Relaxed crystal structures

AlV3O6 (Ia-3), relaxed in r2SCAN+U:
{"group": "Ia-3", "cell": {"a": 9.276}, "sites": [["Al", "8b", 0.25, 0.25, 0.25], ["V", "24d", 0.4651, 0, 0.25], ["O", "48e", 0.387, 0.1601, 0.3774]]}
